Cubic MgPt6Ag from first principles

This crystal was derived from MgPt6Pd (Fm-3m; itself a constructed crystal) by replacing Pd by Ag.

How was it computed?
Our DFT code relaxed the cell in r2SCAN, with our DFT code's soft PAW datasets, plane waves to 500 eV, Gaussian smearing of 0.1 eV. A copy was also relaxed with the hybrid HSE06 (our DFT code) and PBEsol (our DFT code).

Computing times, on virtual CPUs of a shared AMD EPYC server
Method | k-points | One run
r2SCAN (our DFT code) | 8×8×8 | 44 s on 1 CPU
PBEsol (our DFT code) | 8×8×8 | 15 s on 1 CPU
rSCAN (VASP) | 8×8×8 | not given
HSE06 (our DFT code) | 7×7×7 | 40 s on 8 CPUs
One run is the wall time to compute the 8-atom cell from scratch, at fixed geometry with those k-points, plus any analysis of its bands, orbitals and charges, which differs between methods.

The resistivity is only the part that phonons cause in a perfect, ordered crystal, by the Boltzmann equation with harmonic phonons and no thermal expansion. In tests, half of 74 compounds measured 1.1 to 2 times r2SCAN's value, or 1.2 to 2.1 times PBEsol's, in part from their defects. A quarter measured more, carbides often several times as much, and a few about a third less than was computed. Spin-orbit coupling is left out, and can matter with Pt: in tests with Ta, W, Re, Ir and Pt, leaving it out put the resistivity 4 to 36% low. HSE06 tends to make a metal's bands too wide and its moments too large, so a GGA is often nearer to measurement.

Where are the atoms?
The crystal is cubic (Fm-3m). Its primitive cell in extended XYZ format, in Å:
8
Lattice="0 3.953 3.953 3.953 0 3.953 3.953 3.953 0" pbc="T T T"
Mg 0 0 0
Ag 3.953 3.953 3.953
Pt 0 1.977 1.977
Pt 1.977 3.953 1.977
Pt 3.953 1.977 1.977
Pt 1.977 0 1.977
Pt 1.977 1.977 3.953
Pt 1.977 1.977 0

What is known of its stability?
At 0 K, r2SCAN finds no imaginary vibration in a supercell of 64 atoms.

What does the calculation predict?
Property | r2SCAN | HSE06 | PBEsol
Formation energy (eV/atom) | −0.301 | −0.323 | −0.260
Volume per atom (Å³) | 15.44 | 15.36 | 15.17
Resistivity from phonons at 300 K (mean over directions), in μΩ cm | 12.2 | n/a | 11.3
Bulk modulus (GPa) | n/a | 212 | 225

It has no band gap in r2SCAN, and the states at the Fermi level are mainly Pt d. It has none in HSE06 either.